Relaxed structures: I41/amd Sn(101) on P4/mmm NbRu(110)

3 cells of Sn(101) on 4 of NbRu(110), with [10-1] along [001]; the film is strained by +2.2% and −1.8% in the plane and +0.2% along its normal. The learned potential PET-MAD placed the film on the substrate, for up to three pairs of terminations. DFT then relaxed up to 6 Å on each side of the interface, with the rest of the substrate held and the rest of the film rigid, and the same atoms of each slab alone.

The interface (Nb24Ru24Sn30), relaxed in r2SCAN+rVV10:
78
Lattice="-6.7974 0 0 -3.3987 -8.5946 0 0 0 38.4" pbc="T T F"
Nb -6.885 -6.446 6.817
Nb -3.486 -6.446 6.817
Nb -6.885 -2.149 6.817
Nb -3.486 -2.149 6.817
Ru -8.402 -4.308 7
Ru -5.004 -4.308 7
Ru -5.004 -0.01 7
Ru -1.605 -0.01 7
Ru -8.524 -6.452 9.04
Ru -5.126 -6.452 9.04
Nb -6.776 -4.3 8.978
Nb -3.377 -4.3 8.978
Ru -5.126 -2.155 9.04
Ru -1.727 -2.155 9.04
Nb -6.776 -0.003 8.978
Nb -3.377 -0.003 8.978
Nb -6.807 -6.447 11.189
Nb -3.408 -6.447 11.189
Ru -8.484 -4.299 11.196
Ru -5.086 -4.299 11.196
Nb -6.807 -2.15 11.189
Nb -3.408 -2.15 11.189
Ru -5.085 -0.002 11.196
Ru -1.687 -0.002 11.196
Ru -8.697 -6.417 13.318
Ru -4.904 -6.406 13.303
Nb -3.4 -4.128 13.296
Ru -5.243 -2.164 13.336
Ru -1.558 -2.167 13.34
Nb -6.801 -8.465 13.426
Nb -6.807 -0.06 13.356
Nb -6.807 -4.483 13.513
Nb -3.409 -1.885 15.371
Ru -8.721 -8.572 15.496
Ru -4.89 -8.568 15.496
Nb -6.796 -6.395 15.467
Nb -3.422 -6.395 15.469
Ru -4.895 -4.237 15.499
Ru -1.931 -4.24 15.506
Nb -6.809 -2.35 15.66
Nb -6.827 -8.285 17.411
Ru -8.745 -6.421 17.59
Ru -4.846 -6.411 17.596
Nb -6.821 -4.376 17.559
Ru -4.971 -2.066 17.571
Ru -1.855 -2.037 17.572
Nb -3.378 -4.176 17.727
Nb -6.776 -0.072 17.764
Sn -6.853 -6.325 19.682
Sn -3.369 -6.394 19.949
Sn -5.21 -3.636 19.896
Sn -1.916 -0.449 19.897
Sn -1.667 -3.493 19.954
Sn -4.966 -0.601 19.971
Sn -8.222 -6.378 22.407
Sn -4.714 -3.582 22.721
Sn -1.32 -0.567 22.727
Sn -1.815 -3.485 22.958
Sn -5.226 -0.656 23.03
Sn -5.393 -6.36 23.392
Sn -3.017 -6.364 25.255
Sn -6.415 -3.499 25.255
Sn -3.017 -0.634 25.255
Sn -6.89 -6.364 26.089
Sn -3.492 -3.499 26.089
Sn -6.89 -0.634 26.089
Sn -4.577 -6.365 28.058
Sn -7.975 -3.5 28.058
Sn -4.577 -0.635 28.058
Sn -8.447 -6.363 28.911
Sn -5.049 -3.498 28.911
Sn -1.65 -0.633 28.911
Sn -6.007 -6.369 30.799
Sn -2.609 -3.504 30.799
Sn -6.007 -0.64 30.799
Sn -3.151 -6.367 31.577
Sn -6.549 -3.502 31.577
Sn -3.151 -0.637 31.577

The strained slab of I41/amd Sn(101) alone (Sn30), relaxed in r2SCAN+rVV10:
30
Lattice="-6.7974 0 0 -3.3987 -8.5946 0 0 0 25.6" pbc="T T F"
Sn -6.86 -6.458 6.822
Sn -3.25 -3.611 7.427
Sn -6.674 -0.694 7.39
Sn -7.146 -3.628 7.704
Sn -3.772 -0.691 7.741
Sn -4.066 -6.447 7.836
Sn -8.323 -6.425 9.537
Sn -5.07 -3.545 9.849
Sn -1.659 -0.719 9.844
Sn -2.008 -3.608 10.48
Sn -5.425 -0.634 10.465
Sn -5.418 -6.426 10.564
Sn -3.133 -6.42 12.52
Sn -6.532 -3.555 12.52
Sn -3.133 -0.69 12.52
Sn -7.006 -6.42 13.354
Sn -3.608 -3.555 13.354
Sn -7.006 -0.69 13.354
Sn -4.693 -6.422 15.323
Sn -8.092 -3.557 15.323
Sn -4.693 -0.692 15.323
Sn -8.563 -6.419 16.176
Sn -5.165 -3.554 16.176
Sn -1.766 -0.69 16.176
Sn -6.124 -6.426 18.064
Sn -2.725 -3.561 18.064
Sn -6.124 -0.696 18.064
Sn -3.267 -6.424 18.842
Sn -6.666 -3.559 18.842
Sn -3.267 -0.694 18.842
